Relaxed structures from a DFT study of these cases:
- bis(acetylacetonato)dioxomolybdenum adsorbed on a full inhibitor layer of butanethiol (bound by BuSH → C4H9S* + ½ H2; 5.9 per nm²) on bare Mo(110)
- the reaction MoO2(acac)2 → C10H13MoO6* + H* (by C-H scission; MoO2(acac)2 = bis(acetylacetonato)dioxomolybdenum) at a full inhibitor layer of butanethiol (bound by BuSH → C4H9S* + ½ H2; 5.9 per nm²) on bare Mo(110)
- the reaction MoO2(acac)2 → MoO(acac)2* + O* (MoO2(acac)2 = bis(acetylacetonato)dioxomolybdenum) at a full inhibitor layer of butanethiol (bound by BuSH → C4H9S* + ½ H2; 5.9 per nm²) on bare Mo(110)
- the reaction [C4H9S]* + MoO2(acac)2 → acac* + [C4H9S]MoO2(acac) (MoO2(acac)2 = bis(acetylacetonato)dioxomolybdenum) at a full inhibitor layer of butanethiol (bound by BuSH → C4H9S* + ½ H2; 5.9 per nm²) on bare Mo(110)
- bis(acetylacetonato)dioxomolybdenum adsorbed on a full inhibitor layer of butanethiol (bound by BuSH → C4H9S* + ½ H2; 5.9 per nm²), less one molecule per cell, on bare Mo(110)
- the reaction MoO2(acac)2 → C10H13MoO6* + H* (by C-H scission; MoO2(acac)2 = bis(acetylacetonato)dioxomolybdenum) at a full inhibitor layer of butanethiol (bound by BuSH → C4H9S* + ½ H2; 5.9 per nm²), less one molecule per cell, on bare Mo(110)
- the reaction [C4H9S]* + MoO2(acac)2 → acac* + [C4H9S]MoO2(acac) (MoO2(acac)2 = bis(acetylacetonato)dioxomolybdenum) at a full inhibitor layer of butanethiol (bound by BuSH → C4H9S* + ½ H2; 5.9 per nm²), less one molecule per cell, on bare Mo(110)
- the reaction MoO2(acac)2 → MoO(acac)2* + O* (MoO2(acac)2 = bis(acetylacetonato)dioxomolybdenum) at a full inhibitor layer of butanethiol (bound by BuSH → C4H9S* + ½ H2; 5.9 per nm²), less one molecule per cell, on bare Mo(110)

They can include metastable forms and reference structures, such as a clean host or a free molecule. Learned potentials proposed many of the starting structures, and made any amorphous part.

A slab (C42H86Mo89O6S8), relaxed in r2SCAN+rVV10 with the first 44 atoms held:
231
Lattice="12.9631 0 0 -6.1003 11.8623 0 0 0 32.5" pbc="T T F"
Mo 6.482 0 6
Mo 9.15 0.539 6
Mo 11.819 1.078 6
Mo 1.525 1.618 6
Mo 4.194 2.157 6
Mo 6.863 2.696 6
Mo 9.532 3.235 6
Mo -0.762 3.774 6
Mo 1.906 4.314 6
Mo 4.575 4.853 6
Mo 7.244 5.392 6
Mo -3.05 5.931 6
Mo -0.381 6.47 6
Mo 2.288 7.01 6
Mo 4.957 7.549 6
Mo 7.625 8.088 6
Mo -2.669 8.627 6
Mo 0 9.166 6
Mo 2.669 9.706 6
Mo 5.338 10.245 6
Mo -4.957 10.784 6
Mo -2.288 11.323 6
Mo 0 0 8.223
Mo 2.669 0.539 8.223
Mo 5.338 1.078 8.223
Mo 8.007 1.618 8.223
Mo 10.676 2.157 8.223
Mo 0.381 2.696 8.223
Mo 3.05 3.235 8.223
Mo 5.719 3.774 8.223
Mo 8.388 4.314 8.223
Mo -1.906 4.853 8.223
Mo 0.763 5.392 8.223
Mo 3.431 5.931 8.223
Mo 6.1 6.47 8.223
Mo 8.769 7.01 8.223
Mo -1.525 7.549 8.223
Mo 1.144 8.088 8.223
Mo 3.813 8.627 8.223
Mo 6.482 9.166 8.223
Mo -3.813 9.706 8.223
Mo -1.144 10.245 8.223
Mo 1.525 10.784 8.223
Mo 4.194 11.323 8.223
Mo 11.797 1.09 10.423
Mo 1.887 4.346 10.429
Mo 7.261 5.367 10.42
Mo 2.314 7.005 10.438
Mo 4.974 7.554 10.447
Mo 7.601 8.097 10.436
Mo -0.001 9.164 10.44
Mo 2.651 9.726 10.442
Mo 5.35 10.234 10.441
Mo -2.314 11.351 10.413
Mo 6.507 0 10.463
Mo 9.132 0.528 10.477
Mo 1.535 1.616 10.458
Mo 4.187 2.165 10.451
Mo 6.849 2.714 10.462
Mo 9.532 3.227 10.486
Mo -0.772 3.77 10.454
Mo 4.561 4.86 10.456
Mo -3.031 5.944 10.457
Mo -0.387 6.469 10.491
Mo -2.66 8.61 10.455
Mo -4.956 10.779 10.463
Mo 3.835 8.669 12.536
Mo -1.159 10.264 12.539
Mo 5.291 1.037 12.563
Mo 10.692 2.148 12.604
Mo 0.42 2.724 12.606
Mo 3.032 3.258 12.608
Mo 8.402 4.322 12.62
Mo 0.818 5.383 12.582
Mo 6.149 6.454 12.566
Mo 8.789 6.972 12.598
Mo 1.202 8.063 12.618
Mo -3.824 9.685 12.561
Mo 4.222 11.326 12.63
Mo 6.81 11.834 12.559
Mo 5.751 3.756 12.683
Mo -1.874 4.844 12.712
Mo 3.485 5.919 12.684
Mo 1.464 10.736 12.745
Mo 2.635 0.514 12.76
Mo 8.02 1.603 12.753
Mo -1.496 7.587 12.759
Mo 6.488 9.149 12.751
H 1.883 6.522 13.696
S 4.996 7.584 14.33
S 3.975 1.962 14.368
S -0.045 9.222 14.367
S -4.851 11.027 14.388
S 8.832 0.06 14.457
S -1.052 3.202 14.468
S -2.834 6.497 14.526
S 7.267 3.427 14.55
H 11.594 1.193 15.697
H 1.588 5.169 15.764
H 7.397 5.456 15.8
H -3.343 8.414 15.838
H 1.03 0.957 15.905
C 11.346 2.226 15.953
H 10.259 2.324 15.982
C 3.962 2.482 16.146
H 4.109 3.565 16.105
C 7.26 4.423 16.127
C -3.382 7.349 16.086
C -0.497 9.576 16.129
H -0.557 10.668 16.144
C -5.001 11.744 16.091
H -0.158 5.621 16.223
H 8.526 7.077 16.166
C 5.029 7.583 16.167
H -1.518 9.199 16.209
C 8.392 0.071 16.255
H 6.932 8.596 16.28
H 1.294 11.499 16.311
H 5.534 9.649 16.427
H 8.304 1.134 16.485
H 5.996 1.933 16.527
H 2.944 2.311 16.499
H 6.251 4.318 16.53
C 0.848 5.366 16.531
H 5.358 6.587 16.465
H 3.992 7.707 16.488
H 7.004 11.385 16.472
H -2.912 11.631 16.537
H 9.303 4.198 16.747
C 5.93 8.67 16.723
H 4.841 0.723 17.041
C 5.015 1.803 16.997
H 3.295 10.174 17.021
C -3.865 11.392 17.018
H 4.274 11.635 17.039
H 0.125 2.775 17.09
C 8.301 3.965 17.126
H 1.425 9.346 17.093
C -0.957 2.694 17.232
H 8.253 2.875 17.22
H 0.407 7.942 17.226
C 0.388 9.035 17.231
H -3.863 10.312 17.185
C 3.262 11.254 17.201
H -1.586 7.247 17.292
C -2.651 7.013 17.365
H -1.29 3.708 17.464
H -2.718 5.94 17.564
C 1.169 5.256 17.838
H 12.03 0.751 18.116
H 2.237 1.346 18.173
O 2.451 4.899 18.151
C 5.989 8.552 18.245
C 2.087 0.276 18.345
H 5.149 3.487 18.313
H -3.136 8.868 18.302
C 11.7 1.757 18.393
C 5.015 2.408 18.397
H 10.618 1.69 18.525
C 8.086 4.566 18.513
H 8.164 5.655 18.46
H 6.429 7.588 18.513
H 8.582 7.661 18.457
C -3.298 7.806 18.499
H -0.135 10.67 18.514
O 5.041 5.634 18.595
H 4.968 8.51 18.62
H -1.229 9.326 18.607
C -0.167 9.574 18.552
H 6.297 10.647 18.645
C 2.799 11.545 18.631
H 1.058 0.178 18.693
H -0.794 5.37 18.746
O 3.019 7.485 18.723
H 7.783 9.703 18.658
H 1.769 11.203 18.733
H 8.857 0.768 18.762
H 7.07 1.898 18.827
H 7.062 4.374 18.836
H 4.033 2.289 18.86
C 0.267 5.414 18.95
C 6.728 9.685 18.924
H -2.038 11.668 19.112
C 6.092 1.842 19.305
H 10.107 4.227 19.252
Mo 3.52 5.97 19.333
C -3.077 11.652 19.44
C 9.071 4.014 19.533
H 5.918 0.794 19.563
H 0.451 2.363 19.586
H 8.976 2.929 19.623
H 3.724 9.856 19.637
C -0.615 2.162 19.709
H -3.314 10.628 19.738
C 3.642 10.939 19.741
C 0.528 9.072 19.807
H 1.587 9.319 19.815
H 4.646 11.361 19.755
C -2.796 7.469 19.891
H 0.47 7.986 19.868
H -1.711 7.55 19.957
H 6.658 9.6 20.011
H -1.063 3.073 20.106
H 6.148 2.414 20.234
H -3.071 6.452 20.167
H 2.944 0.422 20.326
C 0.663 5.544 20.253
H 12.228 1.374 20.458
H 8.897 4.438 20.524
O 3.995 4.231 20.634
O 1.898 5.704 20.64
H -3.233 8.141 20.634
H 0.06 9.5 20.698
H 3.185 11.145 20.712
O 4.308 6.935 21.007
H -1.334 5.304 21.056
C -0.319 5.512 21.387
H 4.505 2.057 21.874
C 4.155 4.165 21.879
H -0.304 6.464 21.925
H -0.008 4.741 22.097
C 4.519 6.577 22.217
H 2.955 2.556 22.538
C 4.02 2.804 22.502
C 4.431 5.277 22.697
H 5.757 8.224 22.739
C 4.884 7.703 23.138
H 4.064 8.424 23.156
H 4.421 2.762 23.514
H 4.597 5.111 23.752
H 5.093 7.363 24.15

A slab (C32H72Mo88S8), relaxed in r2SCAN+rVV10 with the first 44 atoms held:
200
Lattice="12.9631 0 0 -6.1003 11.8623 0 0 0 27.5" pbc="T T F"
Mo 6.482 0 6
Mo 9.15 0.539 6
Mo 11.819 1.078 6
Mo 1.525 1.618 6
Mo 4.194 2.157 6
Mo 6.863 2.696 6
Mo 9.532 3.235 6
Mo -0.762 3.774 6
Mo 1.906 4.314 6
Mo 4.575 4.853 6
Mo 7.244 5.392 6
Mo -3.05 5.931 6
Mo -0.381 6.47 6
Mo 2.288 7.01 6
Mo 4.957 7.549 6
Mo 7.625 8.088 6
Mo -2.669 8.627 6
Mo 0 9.166 6
Mo 2.669 9.706 6
Mo 5.338 10.245 6
Mo -4.957 10.784 6
Mo -2.288 11.323 6
Mo 0 0 8.223
Mo 2.669 0.539 8.223
Mo 5.338 1.078 8.223
Mo 8.007 1.618 8.223
Mo 10.676 2.157 8.223
Mo 0.381 2.696 8.223
Mo 3.05 3.235 8.223
Mo 5.719 3.774 8.223
Mo 8.388 4.314 8.223
Mo -1.906 4.853 8.223
Mo 0.763 5.392 8.223
Mo 3.431 5.931 8.223
Mo 6.1 6.47 8.223
Mo 8.769 7.01 8.223
Mo -1.525 7.549 8.223
Mo 1.144 8.088 8.223
Mo 3.813 8.627 8.223
Mo 6.482 9.166 8.223
Mo -3.813 9.706 8.223
Mo -1.144 10.245 8.223
Mo 1.525 10.784 8.223
Mo 4.194 11.323 8.223
Mo 9.146 0.542 10.445
Mo 11.8 1.096 10.436
Mo 1.546 1.603 10.441
Mo 6.834 2.721 10.435
Mo 1.884 4.345 10.436
Mo 7.26 5.369 10.432
Mo -3.052 5.951 10.44
Mo 2.648 9.724 10.428
Mo 5.358 10.223 10.436
Mo -2.31 11.335 10.426
Mo 0.387 11.843 10.435
Mo 4.183 2.164 10.458
Mo 9.552 3.233 10.48
Mo -0.78 3.766 10.472
Mo 4.55 4.858 10.47
Mo -0.381 6.471 10.481
Mo 2.304 7.002 10.45
Mo 4.971 7.546 10.45
Mo 7.605 8.095 10.45
Mo -2.66 8.615 10.454
Mo 0.009 9.166 10.46
Mo -4.953 10.779 10.468
Mo 7.974 1.596 12.54
Mo 3.82 8.652 12.544
Mo 5.321 1.047 12.565
Mo 0.399 2.701 12.582
Mo 3.052 3.27 12.624
Mo 8.387 4.324 12.633
Mo 0.847 5.419 12.605
Mo 6.147 6.456 12.569
Mo 8.786 6.977 12.621
Mo 1.147 8.063 12.619
Mo -3.799 9.69 12.58
Mo -1.141 10.24 12.571
Mo 4.221 11.268 12.571
Mo 6.853 11.84 12.564
Mo 5.763 3.756 12.71
Mo -1.891 4.835 12.659
Mo 3.435 5.925 12.684
Mo -1.506 7.532 12.707
Mo 6.486 9.144 12.742
Mo 1.533 10.798 12.742
Mo 2.646 0.523 12.765
Mo 10.625 2.081 12.755
S 9.146 0.558 14.346
S 4.878 7.5 14.335
S 4.023 1.992 14.384
S -1.005 3.369 14.379
S 0.199 9.494 14.408
S -4.835 11.012 14.415
S -2.811 6.59 14.586
S 7.226 3.706 14.696
H 7.431 5.972 15.568
H -2.558 8.733 15.685
H 1.351 4.027 15.812
H 1.205 0.901 16.015
H 4.203 3.666 16.029
C 7.195 5.005 16.019
H 0.337 5.438 16.004
H 0.17 11.248 15.995
C 9.083 0.979 16.146
H 8.978 2.065 16.136
C -2.769 7.73 16.063
C 0.186 10.164 16.139
C 4.034 2.593 16.151
C -0.707 3.574 16.191
C 4.718 7.561 16.181
C -4.896 11.678 16.16
H 11.2 0.833 16.385
C 0.522 4.434 16.405
H 6.173 5.033 16.409
H 3.736 8 16.367
H 8.155 0.552 16.53
H 6.055 2.019 16.537
H 3.017 2.445 16.524
H 4.713 6.524 16.525
H -3.788 7.717 16.462
H 6.804 7.981 16.453
H 5.775 9.401 16.468
H 2.29 10.002 16.52
H -2.807 11.375 16.53
H -0.57 2.569 16.597
H -1.612 4.015 16.617
H -0.773 9.862 16.566
H 7.093 11.379 16.556
H 9.194 4.648 16.679
H -0.748 7.372 16.682
C 5.839 8.361 16.811
C 10.296 0.546 16.935
C 5.084 1.968 17.044
C 1.346 9.715 16.999
C -3.761 11.217 17.047
H 4.23 11.316 17.027
C 8.182 4.604 17.101
C -1.76 7.255 17.091
H 1.353 8.62 17.064
H 4.863 0.91 17.21
H -3.848 10.139 17.22
H -1.896 6.18 17.263
H 8.005 3.557 17.373
H 2.998 5.036 17.552
H 1.933 6.427 17.708
C 0.92 4.518 17.875
C 2.128 5.421 18.089
H 8.275 6.501 18.114
H 2.518 1.16 18.202
H 10.214 2.289 18.181
H 1.139 3.509 18.248
H 5.385 3.759 18.19
H -1.761 9.069 18.242
C 10.285 1.204 18.314
C 5.79 8.296 18.334
H 1.227 11.412 18.317
C 2.332 0.096 18.385
C 5.162 2.703 18.383
C 8.108 5.449 18.366
C -1.875 7.995 18.419
C 1.248 10.319 18.399
H 0.073 4.884 18.464
H -0.541 1.187 18.637
H 5.804 7.246 18.646
H 7.903 8.614 18.696
H 4.836 8.701 18.684
H 6.949 10.09 18.679
H 1.332 0.039 18.824
H 9.377 0.903 18.85
H 7.195 2.109 18.848
H 7.095 5.39 18.779
H -2.889 7.865 18.816
H 0.29 10.034 18.844
H 4.18 2.687 18.87
H 3.345 10.229 18.923
H 10.13 5.021 19.024
C 6.942 9.044 18.988
H -1.753 11.381 18.956
H 2.393 5.503 19.145
H 0.158 7.599 19.065
C 11.51 0.874 19.151
C 6.212 2.126 19.324
C 2.383 9.896 19.318
H 5.484 11.662 19.338
C 9.111 4.999 19.42
H 2.423 8.808 19.418
C -2.757 11.42 19.387
C -0.86 7.535 19.456
H 5.966 1.1 19.609
H 8.906 3.974 19.738
H -1.037 6.497 19.746
H -3.021 10.407 19.699
H 11.483 1.38 20.119
H 6.88 9.015 20.079
H 6.295 2.715 20.24
H 3.389 0.183 20.281
H 9.085 5.637 20.306
H 2.27 10.322 20.318
H -0.909 8.144 20.361

A slab (C42H86Mo89O6S8), relaxed in r2SCAN+rVV10 with the first 44 atoms held:
231
Lattice="12.9631 0 0 -6.1003 11.8623 0 0 0 32.5" pbc="T T F"
Mo 6.482 0 6
Mo 9.15 0.539 6
Mo 11.819 1.078 6
Mo 1.525 1.618 6
Mo 4.194 2.157 6
Mo 6.863 2.696 6
Mo 9.532 3.235 6
Mo -0.762 3.774 6
Mo 1.906 4.314 6
Mo 4.575 4.853 6
Mo 7.244 5.392 6
Mo -3.05 5.931 6
Mo -0.381 6.47 6
Mo 2.288 7.01 6
Mo 4.957 7.549 6
Mo 7.625 8.088 6
Mo -2.669 8.627 6
Mo 0 9.166 6
Mo 2.669 9.706 6
Mo 5.338 10.245 6
Mo -4.957 10.784 6
Mo -2.288 11.323 6
Mo 0 0 8.223
Mo 2.669 0.539 8.223
Mo 5.338 1.078 8.223
Mo 8.007 1.618 8.223
Mo 10.676 2.157 8.223
Mo 0.381 2.696 8.223
Mo 3.05 3.235 8.223
Mo 5.719 3.774 8.223
Mo 8.388 4.314 8.223
Mo -1.906 4.853 8.223
Mo 0.763 5.392 8.223
Mo 3.431 5.931 8.223
Mo 6.1 6.47 8.223
Mo 8.769 7.01 8.223
Mo -1.525 7.549 8.223
Mo 1.144 8.088 8.223
Mo 3.813 8.627 8.223
Mo 6.482 9.166 8.223
Mo -3.813 9.706 8.223
Mo -1.144 10.245 8.223
Mo 1.525 10.784 8.223
Mo 4.194 11.323 8.223
Mo 9.15 0.506 10.418
Mo 11.791 1.105 10.409
Mo 6.848 2.692 10.425
Mo -3.032 5.945 10.415
Mo -0.384 6.476 10.429
Mo 7.621 8.1 10.443
Mo -2.664 8.62 10.437
Mo 0.026 9.187 10.447
Mo 5.369 10.23 10.405
Mo -4.949 10.796 10.424
Mo -2.295 11.353 10.422
Mo 1.538 1.643 10.474
Mo 4.193 2.158 10.492
Mo 9.51 3.227 10.49
Mo -0.801 3.739 10.458
Mo 1.903 4.321 10.485
Mo 4.534 4.859 10.473
Mo 7.241 5.409 10.482
Mo 2.274 6.999 10.485
Mo 4.942 7.544 10.48
Mo 2.672 9.688 10.474
Mo 0.405 11.86 10.483
Mo -0.003 0.022 12.495
Mo 0.657 5.288 12.536
Mo 3.872 8.662 12.542
Mo -3.701 9.731 12.524
Mo 4.236 11.288 12.528
Mo 5.266 1.074 12.62
Mo 8.439 4.406 12.562
Mo 6.131 6.516 12.597
Mo -1.501 7.554 12.554
Mo -1.109 10.214 12.597
Mo 2.622 0.503 12.729
Mo 7.894 1.638 12.723
Mo 10.608 2.083 12.66
Mo 0.339 2.691 12.699
Mo 5.71 3.776 12.668
Mo -1.902 4.821 12.685
Mo 1.207 8.068 12.68
Mo 6.527 9.2 12.665
Mo 2.947 3.22 12.809
Mo 8.809 7.029 12.754
Mo 1.549 10.799 12.755
Mo 3.425 5.9 13.013
O 5.149 5.288 13.862
O 1.497 6.415 13.919
S -5.026 10.84 14.321
S 9.157 0.34 14.368
S 7.368 3.274 14.434
S 3.838 1.679 14.51
S -1.347 3.285 14.482
S 7.222 7.557 14.518
S 0.233 9.667 14.513
S -2.535 6.751 14.577
H 4.837 8.8 15.044
Mo 2.17 4.993 15.189
O 3.415 6.625 15.18
H 3.216 9.228 15.574
H -1.54 8.58 15.719
H -3.308 8.715 15.738
H 6.084 10.569 15.752
H -0.051 0.305 15.933
H 6.213 5.881 15.92
C -2.461 8.046 15.918
C 4.136 8.723 15.893
C 7.023 11.094 15.922
H -2.76 11.669 15.87
H 6.187 2.001 15.981
H 9.916 2.62 16.015
C 6.473 3.051 16.032
H 5.564 3.654 15.971
H 7.994 5.854 15.955
C 7.111 6.492 16.038
H 0.114 11.541 16.027
C 3.233 0.873 16.079
H 2.179 1.134 16.082
C 8.813 0.383 16.203
C 10.906 3.029 16.197
O 1.181 3.342 16.159
C 3.847 7.305 16.19
C -0.091 10.477 16.16
H 8.405 1.378 16.343
H -1.165 10.379 16.325
H 1.901 11.544 16.312
H 10.199 4.984 16.374
H 11.539 2.266 16.638
O 1.191 6.17 16.686
H 4.57 9.238 16.745
H 10.884 0.386 16.83
O 3.391 4.548 16.817
C -2.121 4.333 16.971
H -1.141 4.806 16.955
H -4.854 9.603 16.957
H 1.75 9.748 17.026
C 9.911 0.081 17.212
H 5.022 1.164 17.202
H 8.286 2.917 17.151
C -5.226 10.603 17.156
C 3.95 1.29 17.348
C 7.297 3.354 17.262
H 7.459 4.423 17.342
C 7.091 7.312 17.311
C -2.461 7.434 17.299
H 6.253 8.006 17.267
C 0.688 9.819 17.282
H -4.346 11.21 17.343
C 0.977 3.337 17.422
H -3.329 6.784 17.403
H -1.583 6.792 17.402
H 7.993 7.918 17.368
H 0.358 8.782 17.363
H 3.865 10.867 17.379
H 0.988 1.191 17.496
H 3.774 2.355 17.52
C 3.979 6.746 17.451
C 3.754 5.393 17.723
C 1.036 5.77 17.891
C 0.634 2.031 18.075
H -0.448 1.93 18.174
C 0.983 4.438 18.278
H 4.271 7.394 18.265
H -3.289 9.165 18.273
H 6.158 9.733 18.329
H 6.159 11.468 18.302
H 6.594 1.72 18.433
H 9.728 1.855 18.396
H 9.35 3.721 18.391
C 10.251 4.322 18.394
H 6.25 5.694 18.419
C -2.469 8.46 18.424
H -1.556 9.055 18.364
C 6.817 10.606 18.376
H -2.324 11.275 18.38
H 0.752 11.636 18.376
C 9.592 0.782 18.537
C 6.63 2.808 18.52
H 5.587 3.125 18.523
C 3.551 0.466 18.572
H 9.897 5.335 18.586
C 6.996 6.471 18.577
C 0.533 10.587 18.59
H 2.477 0.51 18.706
H 8.529 0.645 18.745
H 7.945 5.95 18.728
H 0.002 7.414 18.804
C 0.906 6.823 18.947
H 1.752 7.506 18.858
H -0.51 10.577 18.908
H 1.044 1.989 19.084
C 3.886 4.9 19.141
H 3.458 3.905 19.228
H 0.853 4.231 19.329
H 2.43 9.909 19.404
H -1.403 2.966 19.534
H 4.92 4.872 19.491
C -1.892 3.934 19.617
H 5.687 7.757 19.748
C 1.41 10.11 19.741
C -5.449 10.644 19.733
C 10.372 0.344 19.773
H 11.406 0.688 19.762
H -1.127 4.677 19.836
H 3.35 5.572 19.816
C 6.654 7.255 19.834
C -2.58 7.839 19.812
H -4.62 9.937 19.789
H 5.277 0.807 19.871
C 4.191 0.898 19.885
C 7.269 3.168 19.856
H 0.883 6.395 19.95
H -3.516 7.288 19.924
H 4.287 11.12 19.88
H -5.043 11.635 19.944
H 8.263 2.733 19.967
H 7.367 4.246 19.987
H -1.769 7.134 20.003
H 7.397 8.024 20.042
H 3.954 1.939 20.118
H 1.023 9.196 20.19
H 10.407 3.885 20.486
H 6.816 10.402 20.537
H 1.465 10.865 20.529
H -2.548 8.602 20.594
H 3.82 0.282 20.709
H 9.908 0.76 20.671
H 6.654 2.789 20.677
H 6.606 6.598 20.707

A slab (C42H86Mo89O6S8), relaxed in r2SCAN+rVV10 with the first 44 atoms held:
231
Lattice="12.9631 0 0 -6.1003 11.8623 0 0 0 32.5" pbc="T T F"
Mo 6.482 0 6
Mo 9.15 0.539 6
Mo 11.819 1.078 6
Mo 1.525 1.618 6
Mo 4.194 2.157 6
Mo 6.863 2.696 6
Mo 9.532 3.235 6
Mo -0.762 3.774 6
Mo 1.906 4.314 6
Mo 4.575 4.853 6
Mo 7.244 5.392 6
Mo -3.05 5.931 6
Mo -0.381 6.47 6
Mo 2.288 7.01 6
Mo 4.957 7.549 6
Mo 7.625 8.088 6
Mo -2.669 8.627 6
Mo 0 9.166 6
Mo 2.669 9.706 6
Mo 5.338 10.245 6
Mo -4.957 10.784 6
Mo -2.288 11.323 6
Mo 0 0 8.223
Mo 2.669 0.539 8.223
Mo 5.338 1.078 8.223
Mo 8.007 1.618 8.223
Mo 10.676 2.157 8.223
Mo 0.381 2.696 8.223
Mo 3.05 3.235 8.223
Mo 5.719 3.774 8.223
Mo 8.388 4.314 8.223
Mo -1.906 4.853 8.223
Mo 0.763 5.392 8.223
Mo 3.431 5.931 8.223
Mo 6.1 6.47 8.223
Mo 8.769 7.01 8.223
Mo -1.525 7.549 8.223
Mo 1.144 8.088 8.223
Mo 3.813 8.627 8.223
Mo 6.482 9.166 8.223
Mo -3.813 9.706 8.223
Mo -1.144 10.245 8.223
Mo 1.525 10.784 8.223
Mo 4.194 11.323 8.223
Mo 9.162 0.515 10.425
Mo 11.8 1.112 10.419
Mo 1.551 1.613 10.442
Mo -0.773 3.775 10.437
Mo -3.047 5.956 10.423
Mo -0.397 6.488 10.436
Mo -2.68 8.624 10.445
Mo 5.375 10.245 10.415
Mo -4.96 10.791 10.442
Mo -2.292 11.33 10.432
Mo 4.204 2.145 10.486
Mo 6.872 2.677 10.452
Mo 9.537 3.251 10.478
Mo 1.901 4.323 10.462
Mo 4.539 4.841 10.462
Mo 7.232 5.4 10.491
Mo 2.253 7 10.467
Mo 4.933 7.541 10.479
Mo 7.611 8.095 10.457
Mo 0.021 9.184 10.457
Mo 2.684 9.703 10.485
Mo 0.397 11.845 10.461
Mo 3.868 8.669 12.53
Mo -0.009 0.022 12.553
Mo 5.291 1.067 12.596
Mo 7.948 1.641 12.599
Mo 10.677 2.173 12.582
Mo 0.418 2.677 12.637
Mo 8.43 4.386 12.594
Mo 0.698 5.381 12.58
Mo 6.071 6.493 12.621
Mo -1.5 7.564 12.565
Mo -3.734 9.739 12.569
Mo -1.111 10.193 12.615
Mo 4.207 11.374 12.584
Mo 2.661 0.494 12.697
Mo 5.69 3.782 12.695
Mo -1.927 4.861 12.721
Mo 1.218 8.058 12.706
Mo 6.494 9.185 12.682
Mo 1.577 10.789 12.745
Mo 2.936 3.162 12.776
Mo 3.436 5.794 12.807
Mo 8.775 7.024 12.763
O 5.034 5.306 13.917
O 1.815 6.402 13.966
S 7.368 3.169 14.399
S -5.15 10.7 14.382
S 3.867 1.663 14.514
S -0.828 3.559 14.484
S -2.549 6.599 14.518
S 7.158 7.48 14.543
S 0.245 9.733 14.542
S 3.019 11.797 14.605
Mo 1.497 4.537 14.904
H 4.122 7.264 15.127
H 10.574 1.953 15.395
H 4.281 10 15.563
C 11.398 2.517 15.842
H 6.035 5.794 15.843
H 2.515 7.615 15.758
H -2.782 11.616 15.825
H 7.807 5.691 15.948
H -2.914 8.472 15.922
C 3.417 10.554 15.93
H -0.766 11.35 15.947
H 6.162 1.986 15.967
C 6.949 6.364 16.014
C 3.531 7.337 16.049
H -1.228 7.903 16.018
H 6.382 9.632 15.969
H 2.575 9.867 15.973
C 6.959 10.556 16.042
H 6.274 11.406 16.037
H 0.987 11.562 15.96
C 3.238 0.819 16.061
H 2.189 1.108 16.084
H -0.766 1.823 16.11
C 6.607 2.974 16.062
H 5.795 3.704 16.12
O 3.151 4.965 16.141
C -2.273 7.596 16.067
C 0.181 10.831 16.052
O 0.676 5.93 16.344
O 1.241 3.127 16.432
H 10.046 3.915 16.729
H 3.954 8.117 16.673
C 3.509 6.025 16.775
C 10.959 3.38 17.003
H 8.352 2.312 17.086
H 5.045 1.144 17.152
C 7.544 3.03 17.247
H -1.246 4.142 17.175
H 9.474 6.248 17.228
H 1.042 9.259 17.2
H -4.339 9.781 17.163
C -5.092 10.571 17.242
H -4.543 11.503 17.235
H 4.598 11.806 17.217
C 3.974 1.21 17.328
H 8.003 4.017 17.33
C -2.58 6.841 17.349
C 6.916 7.152 17.304
H 5.98 7.715 17.349
H 7.723 7.888 17.298
C 0.262 10.011 17.316
C 3.671 11.227 17.262
H 8.983 0.103 17.442
H -0.673 9.458 17.424
H -1.78 6.126 17.543
H 3.771 2.255 17.567
C 0.751 5.796 17.613
C 1.079 3.349 17.681
H 0.826 1.263 18.08
C 3.818 6.09 18.132
H -0.201 7.622 18.208
H 9.843 2.01 18.258
C 10.761 2.596 18.3
C 0.899 4.59 18.276
H 1.555 7.636 18.25
H 4.57 9.561 18.284
H -2.092 11.148 18.322
H 6.467 1.646 18.448
H 11.565 1.864 18.401
H 2.836 9.617 18.422
C 3.731 10.245 18.432
C 3.636 0.299 18.517
C 6.753 2.694 18.512
H 5.813 3.251 18.508
H 6.292 5.474 18.487
C 7.03 6.276 18.548
C 0.673 7.029 18.453
H 4.028 7.089 18.497
C -2.74 7.783 18.547
H -3.708 8.284 18.48
H -2.002 8.588 18.484
H 6.566 9.474 18.529
C 7.07 10.441 18.536
H 6.278 11.193 18.516
H 1.484 11.308 18.513
H 2.565 0.184 18.584
C 1.076 2.179 18.607
H 8.011 5.792 18.559
C 0.504 10.841 18.568
H -0.202 11.661 18.569
O 3.702 3.861 18.932
H 2.071 2.106 19.039
C 3.771 5.08 19.134
H 0.379 2.335 19.429
H 9.937 4.243 19.425
H 0.893 4.608 19.356
C 10.735 3.507 19.516
H 0.665 6.788 19.515
H -1.29 4.057 19.607
C 7.46 2.911 19.839
C 6.84 7.054 19.842
H -4.201 9.991 19.845
C -5.121 10.579 19.846
C 3.856 10.932 19.787
H 4.739 11.573 19.834
C 4.106 0.799 19.883
H 8.347 2.283 19.941
C -2.615 7.105 19.904
H 5.862 7.541 19.867
C 0.373 10.076 19.877
H 5.189 0.851 19.977
H 7.772 3.949 19.97
H 9.576 6.349 20.048
H -1.648 6.611 20.009
H 7.599 7.829 19.959
H 1.114 9.28 19.961
H -0.616 9.618 19.973
H 2.988 11.565 19.988
H 3.738 1.807 20.077
H -4.847 11.614 20.055
H 10.568 2.951 20.441
C 3.791 5.547 20.582
H 3.929 10.203 20.597
H 3.744 0.131 20.67
H 6.784 2.667 20.662
H 6.903 6.397 20.713
H 3.797 6.63 20.699
H -2.713 7.832 20.714
H 7.226 10.232 20.679
H 0.507 10.744 20.731
H 2.909 5.137 21.081
H 4.663 5.125 21.086
